Relaxed surfaces of Y3ZrO6 (R-3)

Miller indices refer to the conventional cell with roughly a = 9.6 Å, c = 11.3 Å. A slab's termination, or an adsorbate's site, needn't be the most stable one. Unless it was free, the lattice is the bulk crystal's, which may come from another functional.

A (11-20) slab (36 O, 18 Y and 6 Zr atoms), relaxed in r2SCAN with the first 22 atoms held:
60
Lattice="6.6194 0 0 -0.3279 9.2387 0 0 0 29.115" pbc="T T F"
O 0.342 5.83 11.989
O 3.649 0.918 12.388
Y 4.843 2.789 12.618
Y 1.613 1.831 12.855
O 2.806 3.701 13.085
O 5.785 8.028 13.484
Y 3.443 8.25 13.718
O 2.331 6.323 13.89
O 6.291 1.779 14.067
Y 0.046 6.055 14.242
O 5.225 4.353 14.3
O 1.993 0.198 14.522
Zr 0 0 15.106
Zr 3.146 4.619 15.106
O 4.299 9.04 15.689
O 1.067 4.886 15.911
Y 6.246 3.183 15.969
O 0 7.46 16.144
O 3.96 2.916 16.321
Y 2.849 0.989 16.493
O 0.506 1.21 16.727
O 3.485 5.537 17.126
O 3.527 5.656 7.728
Y 1.53 6.466 8.144
Y 4.715 7.443 8.078
O 5.846 3.278 8.832
O 2.69 8.094 8.796
Y 3.644 3.733 8.852
Y 0.383 1.451 9.416
O 6.139 6.468 9.395
O 2.661 1.824 9.466
O 1.798 4.841 9.741
O 5.023 9.223 9.772
Zr 6.43 4.573 10.324
Zr 3.313 0.081 10.385
O 4.41 4.373 10.896
O 1.295 0.093 11.109
Y 5.985 7.8 11.3
O 0.15 2.767 11.374
O 3.674 7.514 11.548
Y 2.65 5.531 11.793
Y 4.673 7.39 17.384
Y 1.405 6.374 17.674
O 2.562 8.311 17.67
O 5.918 3.392 18.239
Y 3.626 3.692 18.499
O 2.662 1.647 18.656
O 6.097 6.443 18.8
O 4.943 9.063 19.035
Y 0.351 1.425 19.063
O 1.765 4.752 19.238
Zr 2.887 8.913 19.686
Zr 6.416 4.444 20.087
O 0.966 9.023 20.31
O 4.376 4.682 20.358
Y 5.943 7.649 20.627
O 0.16 2.692 20.759
Y 2.666 5.899 20.981
O 3.764 7.8 21.2
O 0.484 5.926 21.401

A (11-20) slab (36 O, 18 Y and 6 Zr atoms), relaxed in r2SCAN with the first 24 atoms held:
60
Lattice="6.6194 0 0 -0.3279 9.2387 0 0 0 29.2784" pbc="T T F"
O 3.485 5.537 11.922
Y 4.679 7.408 12.152
Y 1.449 6.45 12.388
O 2.642 8.321 12.618
O 5.949 3.409 13.018
Y 3.607 3.631 13.252
O 2.495 1.704 13.424
O 6.127 6.398 13.601
Y 0.21 1.436 13.776
O 5.061 8.972 13.833
O 1.829 4.818 14.056
Zr 3.31 0 14.639
Zr -0.164 4.619 14.639
O 4.463 4.421 15.222
O 1.231 0.267 15.445
Y 6.082 7.803 15.503
O 0.164 2.84 15.677
O 3.796 7.535 15.854
Y 2.685 5.608 16.027
O 0.342 5.83 16.26
O 3.649 0.918 16.66
Y 4.843 2.789 16.89
Y 1.613 1.831 17.126
O 2.806 3.701 17.356
Y 1.659 1.721 7.678
O 5.674 7.917 8.381
O 2.442 3.411 8.484
Y 3.456 8.179 8.478
O 6.439 1.831 8.912
O 2.44 6.361 8.963
Y 0.189 6.166 9.129
O 1.995 0.163 9.293
O 5.134 4.841 9.509
Zr 6.561 0.05 9.828
Zr 3.132 4.601 9.885
O 4.246 8.988 10.464
Y 6.119 3.2 10.714
O 1.104 4.756 10.753
O 0.004 7.429 10.948
O 3.826 2.887 11.099
Y 2.802 0.905 11.301
O 0.485 1.205 11.521
O 5.807 8.034 17.758
Y 3.489 8.334 17.978
O 2.466 6.352 18.179
O 6.288 1.809 18.33
O 5.188 4.483 18.525
Y 0.172 6.039 18.565
O 2.045 0.251 18.815
Zr 3.159 4.638 19.393
Zr -0.269 9.189 19.45
O 1.158 4.398 19.769
O 4.296 9.076 19.986
Y 6.102 3.072 20.15
O 3.851 2.878 20.316
O -0.148 7.407 20.367
Y 2.836 1.059 20.8
O 3.849 5.827 20.794
O 0.617 1.322 20.897
Y 4.633 7.518 21.6

A (10-11) slab (24 O, 12 Y and 4 Zr atoms), relaxed in r2SCAN with the first 15 atoms held:
40
Lattice="6.6194 0 0 -0.164 6.6173 0 0 0 27.9748" pbc="T T F"
Zr 6.128 6.281 11.711
Y 4.515 3.391 11.972
O 4.135 5.725 11.976
O 5.963 1.649 12.26
O 2.479 3.695 12.951
Y 2.357 5.978 13.388
O 0.015 5.965 13.71
O 4.897 3.279 14.265
O 3.632 0.829 14.647
Y 5.918 1.268 14.593
Zr 2.818 2.889 15.019
Y 6.337 4.509 15.444
O 2.003 4.948 15.39
O 0.739 2.498 15.772
O 5.457 6.429 16.328
O 3.752 1.108 8.125
Y 5.938 1.457 8.067
O 4.992 3.491 8.191
Zr 3.042 2.959 8.518
Y 0.107 4.611 8.874
O 0.9 2.481 9.177
O 2.333 4.804 9.187
O 5.619 6.501 9.642
Y 3.251 6.586 9.966
O 3.32 2.294 10.512
O 6.438 4.281 11.136
O 1.655 0.235 11.437
Y 1.276 2.555 11.462
Y 3.167 6.388 16.673
O 3.105 2.008 16.977
O 6.303 4.144 17.722
Y 1.051 2.329 17.995
O 1.558 0.002 18.176
Y 4.338 3.165 18.331
O 3.971 5.48 18.643
Zr 5.952 6.117 18.551
O 5.745 1.513 18.745
O 2.385 3.336 19.418
Y 2.097 5.366 19.88
O 0.044 5.527 20.282

A (0001) slab (36 O, 18 Y and 6 Zr atoms), relaxed in r2SCAN with the first 20 atoms held:
60
Lattice="9.4764 0 0 4.7382 8.2068 0 0 0 25.5643" pbc="T T F"
Zr 9.476 5.471 11.376
O 7.456 0.236 12.289
O 1.215 1.632 12.289
O 5.544 6.339 12.289
Y 3.351 0.937 12.681
Y 6.989 2.433 12.681
O 8.438 4.199 12.661
Y 3.875 4.836 12.681
O 11.098 5.208 12.661
O 8.893 7.007 12.661
Zr 0 0 13.239
O 5.321 1.2 13.816
O 3.117 2.998 13.816
Y 10.34 3.371 13.797
O 5.776 4.008 13.816
Y 7.225 5.774 13.797
Y 10.864 7.269 13.797
O 8.671 1.868 14.188
O 13 6.575 14.188
O 6.759 7.971 14.188
Zr 0 0 7.823
O 8.778 1.712 8.511
O 13.081 6.746 8.511
O 6.57 7.956 8.511
O 5.466 0.982 8.611
O 2.855 2.982 8.611
O 5.893 4.243 8.611
Y 8.017 3.809 8.828
Y 11.646 5.038 8.828
Y 8.767 7.566 8.828
Zr 4.738 2.736 9.367
Y 7.206 0.322 10.033
Y 1.414 1.805 10.033
Y 5.594 6.08 10.033
O 10.01 3.898 10.078
O 7.847 5.796 10.078
O 10.572 6.72 10.078
O 3.548 1.221 10.556
O 6.645 2.462 10.556
O 4.022 4.524 10.556
Zr 4.738 2.736 15.147
O 10.233 3.817 15.881
O 7.666 5.643 15.881
O 10.53 6.953 15.881
O 3.755 1.454 16.419
O 6.339 2.525 16.419
O 4.12 4.228 16.419
Y 8.621 2.098 16.596
Y 12.826 6.417 16.596
Y 6.983 7.899 16.596
Zr 9.476 5.471 17.128
O 7.687 0.246 17.276
O 1.108 1.427 17.276
O 5.42 6.534 17.276
Y 5.565 0.485 17.389
Y 2.376 3.145 17.389
Y 6.274 4.577 17.389
O 8.339 3.968 17.909
O 11.347 5.238 17.909
O 8.743 7.208 17.909

A (21-34) slab (60 O, 30 Y and 10 Zr atoms), relaxed in r2SCAN with the first 30 atoms held:
100
Lattice="6.6194 0 0 0.3279 21.0847 0 0 0 24.7161" pbc="T T F"
Y 2.521 2.79 10.563
O 0.179 2.482 10.66
O 1.665 4.907 10.716
Y 6.082 8.582 10.689
Y 1.449 11.975 10.838
Y 4.679 11.767 11.802
O 4.463 18.834 11.924
O 5.621 0.175 11.98
Y 6.665 15.16 11.951
Y 3.607 20.952 12.077
O 0.903 7.888 12.245
O 5.963 4.624 12.336
O 3.321 6.51 12.298
O 2.331 15.358 12.346
O 3.632 2.1 12.37
Zr 2.982 8.729 12.358
O 2.642 10.948 12.418
O 6.62 12.835 12.38
Zr 6.455 19.272 12.358
O 5.061 9.57 12.472
Y 2.685 17.591 12.639
O 0.342 17.284 12.736
Y 5.918 2.299 12.765
O 1.829 19.709 12.792
Y 1.285 5.691 12.914
Y 4.515 5.484 13.878
Y 6.501 8.876 14.027
O 4.299 12.551 14
O 5.785 14.976 14.057
Y 3.443 14.669 14.153
Y 4.571 3.037 7.811
O 5.648 12.839 7.84
Y 0.246 6.655 7.881
O 4.213 10.509 7.979
Y 3.427 12.587 8.066
O 4.997 1.001 8.16
O 6.402 4.456 8.17
Zr 6.179 10.91 8.227
O 1.425 20.526 8.225
O 3.641 14.793 8.343
O 3.645 19.132 8.283
O 2.713 2.261 8.45
O 2.242 6.986 8.434
O 6.379 17.037 8.37
O 0.205 8.881 8.458
Zr 3.08 0.107 8.613
O 1.624 11.379 8.6
Y 5.916 14.956 8.606
Y 2.529 9.214 8.719
Y 1.499 18.422 8.657
Y 6.443 0.34 9.738
Y 4.828 18.113 9.701
O 4.276 4.055 9.845
O 5.807 6.503 9.857
O 1.005 14.362 10.009
Y 3.442 6.189 10.055
Zr 6.306 4.455 10.186
O 6.065 10.957 10.232
Zr 2.967 15.136 10.221
O 2.696 17.154 10.167
O 6.789 19.134 10.285
O 2.083 0.57 10.435
O 3.809 8.405 10.363
O 3.434 12.922 10.366
O 5.009 15.567 10.585
O 0.955 1.891 14.131
O 3.88 16.889 14.281
O 2.529 4.537 14.35
O 2.155 9.054 14.353
O 6.122 19.41 14.431
O 3.268 0.305 14.549
Zr 2.996 2.323 14.495
O 6.518 6.501 14.485
Zr 6.277 13.004 14.53
O 4.958 3.096 14.707
Y 2.522 11.269 14.662
O 6.775 10.955 14.859
O 1.687 13.404 14.871
Y 6.14 17.118 14.978
Y 1.464 20.43 15.015
Y 3.435 8.245 15.997
Y 0.048 2.503 16.111
O 4.34 6.079 16.116
Zr 2.884 17.352 16.103
Y 4.793 20.121 16.059
O 6.204 0.422 16.346
O 5.759 8.577 16.258
O 3.722 10.472 16.282
O 3.25 15.198 16.266
O 2.323 2.665 16.373
O 2.646 19.411 16.433
Zr 6.404 6.549 16.489
O 6.181 13.002 16.546
O 4.866 18.017 16.491
Y 2.536 4.872 16.65
O 0.966 16.458 16.557
O 1.751 6.949 16.738
Y 5.717 10.804 16.835
O 0.315 4.62 16.876
Y 1.393 14.422 16.905

A (0001) slab (72 O, 36 Y and 12 Zr atoms), relaxed in r2SCAN with the first 42 atoms held:
120
Lattice="9.4764 0 0 0 16.4137 0 0 0 26.4775" pbc="T T F"
Zr 4.738 2.736 11.376
Zr 0 10.942 11.376
O 8.671 1.868 12.289
O 3.523 6.575 12.289
O 6.759 7.971 12.289
O 3.932 10.075 12.289
O 8.261 14.782 12.289
O 2.021 16.177 12.289
O 5.321 1.2 12.661
O 3.117 2.998 12.661
Y 0.864 3.371 12.681
O 5.776 4.008 12.661
Y 7.225 5.774 12.681
Y 1.387 7.269 12.681
O 0.583 9.407 12.661
O 7.855 11.205 12.661
Y 5.602 11.577 12.681
O 1.038 12.215 12.661
Y 2.487 13.98 12.681
Y 6.126 15.476 12.681
Zr 0 0 13.239
Zr 4.738 8.207 13.239
Y 3.351 0.937 13.797
Y 6.989 2.433 13.797
O 8.438 4.199 13.816
Y 3.875 4.836 13.797
O 1.621 5.208 13.816
O 8.893 7.007 13.816
Y 8.089 9.144 13.797
Y 2.251 10.64 13.797
O 3.7 12.405 13.816
Y 8.613 13.043 13.797
O 6.36 13.415 13.816
O 4.155 15.214 13.816
O 7.456 0.236 14.188
O 1.215 1.632 14.188
O 5.544 6.339 14.188
O 2.717 8.443 14.188
O 5.953 9.839 14.188
O 0.806 14.545 14.188
Zr 0 5.471 15.102
Zr 4.738 13.678 15.102
Zr 9.406 0.034 7.782
O 7.587 0.316 8.436
O 0.486 14.691 8.432
O 1.112 1.445 8.503
O 8.323 3.953 8.626
O 1.891 5.255 8.583
O 8.758 7.211 8.594
O 3.577 12.234 8.559
O 6.547 13.341 8.742
O 3.906 15.497 8.654
Y 7.398 11.312 8.822
Y 5.424 0.606 8.926
Y 2.48 3.196 8.928
Y 1.455 12.708 8.89
Y 0.831 8.778 8.99
Y 6.245 4.577 9.07
O 5.45 6.578 9.231
O 2.958 8.511 9.274
Zr 0.002 5.491 9.361
Zr 4.651 13.721 9.388
O 5.919 9.883 9.458
Y 3.356 6.449 9.907
Y 6.996 7.948 9.931
Y 8.594 2.147 10.003
Y 3.84 10.394 9.954
Y 8.026 14.594 10.001
Y 2.181 16.162 10.027
O 3.623 1.493 10.094
O 6.359 2.433 10.09
O 4.157 4.235 10.06
O 8.552 9.665 10.058
O 1.589 10.789 10.059
O 8.868 12.508 10.078
O 0.794 3.592 10.524
O 2.493 14.021 10.468
O 5.961 15.398 10.504
O 7.699 5.648 10.613
O 1.072 6.873 10.62
O 4.833 12.558 11.009
O 4.643 3.856 15.469
O 8.404 9.54 15.858
O 1.777 10.766 15.865
O 3.515 1.016 15.973
O 6.983 2.392 16.009
O 8.682 12.822 15.953
O 0.609 3.906 16.399
O 7.887 5.625 16.419
O 0.924 6.749 16.419
O 5.319 12.179 16.418
O 3.117 13.981 16.387
O 5.853 14.921 16.383
Y 7.295 0.252 16.451
Y 1.45 1.819 16.477
Y 5.636 6.019 16.524
Y 2.481 8.465 16.547
Y 0.882 14.267 16.474
Y 6.121 9.965 16.571
O 3.557 6.53 17.019
Zr 4.825 2.693 17.089
Zr 9.475 10.923 17.116
O 6.519 7.902 17.203
O 4.026 9.835 17.247
Y 3.232 11.837 17.408
Y 8.645 7.635 17.488
Y 6.996 13.217 17.55
Y 8.021 3.706 17.587
Y 4.052 15.807 17.552
O 2.929 3.072 17.735
Y 2.078 5.102 17.656
O 5.571 0.917 17.824
O 5.899 4.18 17.919
O 0.718 9.203 17.883
O 7.586 11.159 17.895
O 1.154 12.461 17.851
O 8.991 1.723 18.046
O 8.364 14.969 17.975
O 1.89 16.098 18.042
Zr 0.07 16.38 18.696

A (21-31) slab (48 O, 24 Y and 8 Zr atoms), relaxed in r2SCAN with the first 32 atoms held:
80
Lattice="6.6194 0 0 -0.4919 14.6457 0 0 0 27.3364" pbc="T T F"
O -0.164 9.561 11.533
O 4.135 11.204 11.614
O 5.225 1.314 11.772
O 3.321 7.424 11.841
O 2.331 3.31 12.022
O 5.785 5.055 12.19
Y 0.046 2.943 12.268
Y 3.443 5.189 12.483
Zr 3.146 1.305 12.621
Y 1.285 8.137 12.578
Y 4.515 9.119 12.664
Y 2.357 12.067 12.759
Y 5.754 14.313 12.973
O 0.015 12.201 13.052
O 3.468 13.946 13.22
O 2.479 9.832 13.401
O 1.067 1.297 13.47
O 1.665 6.052 13.628
O 5.963 7.695 13.709
Zr 6.291 5.676 14.115
O 0 3.657 14.522
O 4.299 5.3 14.603
O 3.485 1.52 14.83
O 4.897 10.055 14.761
O 2.003 12.052 15.011
O 5.457 13.797 15.179
Y -0.282 11.685 15.257
Y 3.115 13.931 15.472
Y 1.449 2.233 15.567
Zr 2.818 10.047 15.61
Y 4.679 3.216 15.653
Y 2.521 6.163 15.748
O 1.838 3.066 7.696
Zr 0.057 2.656 8.254
O 0.255 0.732 8.683
O 4.671 2.431 8.682
O 3.135 13.356 9
O 5.008 7.533 9.236
O 2.343 9.204 9.228
O 5.534 10.822 9.247
Y 0.058 8.911 9.336
Y 2.868 3.315 9.542
Y 3.332 11.227 9.476
Y 4.887 0.392 9.676
Zr 3.038 7.328 9.715
Y 1.226 14.132 9.803
O 0.373 3.554 10.023
Y 6.035 5.676 10.035
O 3.756 5.281 10.209
O 2.878 1.181 10.44
O 0.935 7.178 10.574
O 1.494 11.9 10.627
O 5.808 13.586 10.753
Zr 6.124 11.598 11.092
O 0.265 6.302 16.007
Y 5.874 8.389 15.977
O 3.567 8.092 16.18
O 0.746 9.962 16.312
O 2.624 3.912 16.399
O 1.859 0.198 16.665
O 6.135 1.835 16.702
Zr 5.952 14.406 17.17
O -0.386 12.41 17.417
O 5.064 4.233 17.632
O 3.971 14.093 17.615
O 2.32 6.206 18
O 5.655 7.69 18.045
O 2.796 9.946 18.078
Y -0.019 5.756 18.202
Y 4.103 11.746 18.414
Y 3.629 7.974 18.508
Zr 3.003 4.099 18.551
Y 0.796 10.96 18.552
Y 2.644 0.128 18.771
Y 5.955 2.504 18.878
O 0.427 0.57 18.984
O 3.675 2.216 19.019
O 1.027 3.89 19.013
O 2.161 12.631 19.179
O 5.527 10.523 19.344

A (10-11) slab (24 O, 12 Y and 4 Zr atoms), relaxed in r2SCAN with the first 15 atoms held:
40
Lattice="6.6194 0 0 -0.164 6.6173 0 0 0 27.8398" pbc="T T F"
Zr 2.982 3.057 11.507
Y 6.501 4.677 11.932
O 2.167 5.116 11.878
O 0.903 2.666 12.26
O 5.621 6.597 12.816
Y 3.279 6.584 13.138
O 3.321 2.25 13.575
O 6.456 4.296 14.265
O 1.665 0.22 14.549
Y 1.285 2.554 14.554
Zr 6.128 6.281 14.814
Y 4.515 3.391 15.075
O 4.135 5.725 15.079
O 5.963 1.649 15.363
O 2.479 3.695 16.054
O 0.026 4.369 7.75
O 1.737 0.514 8.049
Y 1.394 2.687 8.222
Zr 6.321 6.316 8.26
Y 4.741 3.561 8.545
O 4.419 5.754 8.614
O 5.976 1.712 8.688
O 2.682 3.823 9.491
Y 2.601 6.154 9.753
O 0.195 6.122 10.2
O 5.062 3.412 10.797
O 3.754 1.016 11.131
Y 6.066 1.424 11.054
Y 2.384 5.908 16.453
O 0.102 6.04 16.833
O 3.421 0.98 17.544
O 4.844 3.444 17.494
Y 5.779 1.32 17.691
Zr 2.828 2.974 18.238
O 0.808 2.584 18.293
Y 6.458 4.637 18.51
O 2.19 5.023 18.581
O 5.268 6.336 19.221
Y 3.431 0.054 19.725
O 3.404 2.17 19.901

A (0001) slab (120 O, 60 Y and 20 Zr atoms), relaxed in r2SCAN with the first 78 atoms held:
200
Lattice="9.4764 0 0 0 16.4137 0 0 0 33.9292" pbc="T T F"
Y 3.351 0.937 13.797
Y 6.989 2.433 13.797
O 8.438 4.199 13.816
Y 3.875 4.836 13.797
O 1.621 5.208 13.816
O 8.893 7.007 13.816
Y 8.089 9.144 13.797
Y 2.251 10.64 13.797
O 3.7 12.405 13.816
Y 8.613 13.043 13.797
O 6.36 13.415 13.816
O 4.155 15.214 13.816
O 7.456 0.236 14.188
O 1.215 1.632 14.188
O 5.544 6.339 14.188
O 2.717 8.443 14.188
O 5.953 9.839 14.188
O 0.806 14.545 14.188
Zr 0 5.471 15.102
Zr 4.738 13.678 15.102
O 3.523 1.104 16.015
O 6.759 2.499 16.015
O 3.932 4.604 16.015
O 8.261 9.31 16.015
O 2.021 10.706 16.015
O 8.671 12.811 16.015
Y 7.225 0.302 16.407
Y 1.387 1.798 16.407
O 0.583 3.936 16.387
O 7.855 5.734 16.387
Y 5.602 6.106 16.407
O 1.038 6.744 16.387
Y 2.487 8.509 16.407
Y 6.126 10.005 16.407
O 5.321 12.143 16.387
O 3.117 13.941 16.387
Y 0.864 14.313 16.407
O 5.776 14.951 16.387
Zr 4.738 2.736 16.965
Zr 0 10.942 16.965
O 8.893 1.535 17.542
Y 8.089 3.673 17.523
Y 2.251 5.169 17.523
O 3.7 6.934 17.542
Y 8.613 7.572 17.523
O 6.36 7.944 17.542
O 4.155 9.742 17.542
Y 3.351 11.88 17.523
Y 6.989 13.376 17.523
O 8.438 15.141 17.542
Y 3.875 15.779 17.523
O 1.621 16.151 17.542
O 5.544 0.867 17.914
O 2.717 2.972 17.914
O 5.953 4.368 17.914
O 0.806 9.074 17.914
O 7.456 11.179 17.914
O 1.215 12.574 17.914
Zr 0 0 18.828
Zr 4.738 8.207 18.828
O 8.261 3.839 19.741
O 2.021 5.235 19.741
O 8.671 7.339 19.741
O 3.523 12.046 19.741
O 6.759 13.442 19.741
O 3.932 15.546 19.741
O 7.855 0.263 20.113
Y 5.602 0.635 20.133
O 1.038 1.273 20.113
Y 2.487 3.038 20.133
Y 6.126 4.534 20.133
O 5.321 6.671 20.113
O 3.117 8.47 20.113
Y 0.864 8.842 20.133
O 5.776 9.48 20.113
Y 7.225 11.245 20.133
Y 1.387 12.741 20.133
O 0.583 14.878 20.113
Zr 9.415 0.024 7.854
O 7.571 0.263 8.464
O 1.111 1.464 8.519
O 3.593 12.23 8.547
O 0.579 14.7 8.48
O 1.878 5.255 8.62
O 8.775 7.204 8.632
O 8.33 3.96 8.677
O 6.566 13.348 8.731
O 3.928 15.469 8.676
Y 7.396 11.298 8.823
Y 5.426 0.59 8.942
Y 2.474 3.207 8.937
Y 1.483 12.678 8.873
Y 0.841 8.776 9.009
Y 6.246 4.573 9.093
O 5.453 6.56 9.213
O 2.959 8.503 9.237
O 5.935 9.815 9.311
Zr 0.007 5.505 9.443
Zr 4.675 13.675 9.432
Y 3.364 6.469 9.91
Y 6.985 7.939 9.922
Y 3.902 10.365 9.934
Y 8.599 2.175 10.017
Y 8.002 14.575 10.002
Y 2.223 16.12 10.015
O 3.616 1.477 10.116
O 6.353 2.419 10.121
O 4.145 4.236 10.093
O 8.551 9.676 10.085
O 1.629 10.791 10.093
O 8.895 12.518 10.081
O 2.592 13.985 10.516
O 0.805 3.58 10.575
O 5.945 15.347 10.555
O 7.684 5.656 10.662
O 1.097 6.891 10.665
O 4.984 12.326 10.91
Zr 4.713 2.731 11.37
Zr 0.022 10.966 11.356
O 3.62 6.691 12.245
O 6.625 7.995 12.238
O 8.313 14.839 12.246
O 8.689 1.787 12.263
O 3.997 9.916 12.25
O 1.933 16.206 12.267
O 5.317 1.214 12.711
O 3.127 2.987 12.721
Y 0.867 3.297 12.74
O 5.757 4.006 12.678
Y 7.165 5.827 12.739
Y 1.461 7.304 12.734
O 0.594 9.432 12.689
O 7.859 11.207 12.677
O 1.025 12.218 12.729
Y 2.427 13.995 12.702
Y 6.182 15.517 12.732
Y 5.586 11.511 12.761
Zr 4.736 8.211 13.369
Zr 0.002 16.41 13.404
Zr 9.474 5.474 20.526
Zr 4.741 13.674 20.56
Y 8.609 2.174 21.189
O 6.349 2.484 21.208
O 4.16 4.257 21.218
Y 3.294 6.368 21.197
Y 7.049 7.89 21.227
O 8.451 9.667 21.2
Y 3.891 10.374 21.168
O 8.882 12.452 21.24
Y 8.015 14.581 21.195
Y 2.311 16.058 21.19
O 3.719 1.465 21.252
O 1.617 10.678 21.253
O 0.787 3.684 21.666
O 7.543 5.679 21.662
O 1.163 7.046 21.684
O 5.479 11.969 21.679
O 2.851 13.89 21.692
O 5.857 15.194 21.684
Zr 4.764 2.74 22.559
Zr 9.455 10.919 22.573
O 4.492 9.559 23.019
O 8.379 14.994 23.264
O 1.793 16.229 23.267
O 8.672 1.891 23.355
O 3.531 6.538 23.375
O 6.885 7.9 23.413
O 5.332 1.235 23.836
O 3.123 3.052 23.808
O 5.86 3.994 23.813
O 0.581 9.367 23.848
O 7.847 11.093 23.836
O 0.925 12.209 23.844
Y 0.877 3.296 23.912
Y 7.253 5.765 23.915
Y 1.475 7.31 23.927
Y 5.575 11.52 23.996
Y 2.491 13.946 24.007
Y 6.112 15.416 24.02
Zr 4.801 8.21 24.497
Zr 9.469 16.38 24.486
O 3.541 12.07 24.618
O 6.518 13.382 24.692
O 4.024 15.325 24.716
Y 3.231 0.898 24.836
Y 8.636 13.108 24.92
Y 7.003 2.265 24.992
Y 4.05 4.881 24.987
Y 7.993 9.207 25.057
Y 2.08 10.587 25.106
O 2.91 8.537 25.198
O 7.599 0.217 25.309
O 1.146 1.511 25.252
O 5.549 6.415 25.253
O 0.702 14.681 25.297
O 8.365 4.007 25.41
O 8.897 7.185 25.45
O 5.883 9.655 25.382
O 1.906 5.208 25.466
Zr 0.061 5.447 26.075

A (21-31) slab (72 O, 36 Y and 12 Zr atoms), relaxed in r2SCAN with the first 42 atoms held:
120
Lattice="6.6194 0 0 -0.4919 14.6457 0 0 0 33.3143" pbc="T T F"
O 1.665 6.052 13.628
O 5.963 7.695 13.709
Zr 6.291 5.676 14.115
O 0 3.657 14.522
O 4.299 5.3 14.603
O 3.485 1.52 14.83
O 4.897 10.055 14.761
O 2.003 12.052 15.011
O 5.457 13.797 15.179
Y -0.282 11.685 15.257
Y 3.115 13.931 15.472
Y 1.449 2.233 15.567
Zr 2.818 10.047 15.61
Y 4.679 3.216 15.653
Y 2.521 6.163 15.748
O 0.179 6.297 16.041
Y 5.918 8.409 15.962
O 3.632 8.042 16.208
O 2.642 3.928 16.39
O 0.739 10.039 16.459
O 1.829 0.148 16.617
O 6.127 1.791 16.697
Zr 5.964 14.418 17.104
O -0.327 12.399 17.511
O 3.971 14.042 17.592
O 5.061 4.152 17.75
O 3.157 10.262 17.819
O 2.167 6.148 18
Y -0.118 5.781 18.246
O 5.621 7.893 18.168
Y 3.279 8.027 18.461
Zr 2.982 4.143 18.599
Y 1.121 10.975 18.556
Y 4.351 11.957 18.642
Y 2.685 0.259 18.737
O 0.342 0.393 19.03
Y 6.082 2.505 18.951
O 3.796 2.138 19.197
O 0.903 4.135 19.448
O 2.315 12.67 19.379
O 1.501 8.89 19.606
O 5.799 10.533 19.686
O 1.966 2.97 7.755
Zr 0.155 2.704 8.293
O 0.262 0.753 8.727
O 4.783 2.492 8.837
O 3.144 13.381 9.036
O 2.314 9.189 9.172
O 5.482 10.79 9.219
O 4.999 7.537 9.255
Y 0.049 8.908 9.352
Y 3.277 11.228 9.423
Y 2.951 3.317 9.597
Y 4.911 0.418 9.713
Zr 3.033 7.356 9.74
Y 1.212 14.108 9.84
Y 6.03 5.682 10.033
O 0.55 3.585 10.067
O 3.726 5.336 10.222
O 2.898 1.18 10.471
O 0.948 7.148 10.581
O 1.403 11.853 10.552
O 5.744 13.574 10.773
Zr 6.046 11.586 11.05
O -0.186 9.527 11.527
O 4.022 11.156 11.531
O 3.335 7.553 11.845
O 5.254 1.41 11.937
Y 0.223 2.973 12.22
O 2.536 3.287 12.161
O 5.743 4.975 12.198
Y 3.424 5.256 12.45
Zr 3.054 1.102 12.572
Y 1.279 8.184 12.634
Y 4.535 9.209 12.729
Y 2.27 12.099 12.711
O -0.075 12.084 13.041
Y 5.81 14.315 12.967
O 3.465 13.916 13.226
O 2.479 9.856 13.442
O 1.116 1.305 13.498
Zr 6.148 8.503 20.091
O -0.151 6.493 20.479
O 4.154 8.147 20.589
O 4.665 12.916 20.715
O 3.304 4.337 20.783
O 2.363 0.255 20.992
O 5.817 2.084 21.172
Y 6.117 14.536 21.23
Y 3.48 2.119 21.497
Y 1.261 5.009 21.494
Y 4.51 6.029 21.576
Zr 2.687 13.008 21.715
Y 2.401 8.942 21.766
Y 5.679 11.232 21.933
O 0.131 9.168 21.98
O 3.369 10.94 22.151
O 0.553 12.817 22.264
O 2.455 6.702 22.37
O 1.723 3.039 22.673
O 5.97 4.677 22.674
Zr 6.306 2.62 23.181
O 6.58 0.625 23.397
O 4.328 2.315 23.644
O 4.894 7.081 23.577
O 2.174 9.037 23.986
O 5.468 10.533 24.002
O 2.642 12.83 23.989
Y -0.194 8.597 24.16
Y 3.956 14.637 24.408
Zr 2.84 6.929 24.524
Y 3.456 10.821 24.47
Y 0.625 13.82 24.526
Y 2.493 2.988 24.781
Y 5.791 5.367 24.844
O 0.283 3.443 24.982
O 3.519 5.065 25.022
O 0.861 6.747 24.984
O 2.487 0.836 25.172
O 5.367 13.372 25.319
